Relaxed crystal structures

LaMn3V4O12 (C2/m), relaxed in PBE+U:
{"group": "C2/m", "cell": {"a": 10.688, "b": 7.553, "c": 7.563, "beta": 134.55}, "sites": [["La", "2a", 0, 0, 0], ["Mn", "2b", 0, 0.5, 0], ["Mn", "2c", 0, 0, 0.5], ["Mn", "2d", 0, 0.5, 0.5], ["V", "4e", 0.25, 0.25, 0], ["V", "4f", 0.25, 0.25, 0.5], ["O", "4i", 0.2933, 0, 0.4899], ["O", "4i", 0.2967, 0, 0.113], ["O", "8j", 0.0009, 0.1912, 0.2935], ["O", "8j", 0.1907, 0.2941, 0.181]]}

PbMn4Fe3O12 (Im-3), relaxed in r2SCAN:
{"group": "Im-3", "cell": {"a": 7.371}, "sites": [["Pb", "2a", 0, 0, 0], ["Fe", "6b", 0, 0.5, 0.5], ["Mn", "8c", 0.25, 0.25, 0.25], ["O", "24g", 0, 0.1895, 0.309]]}
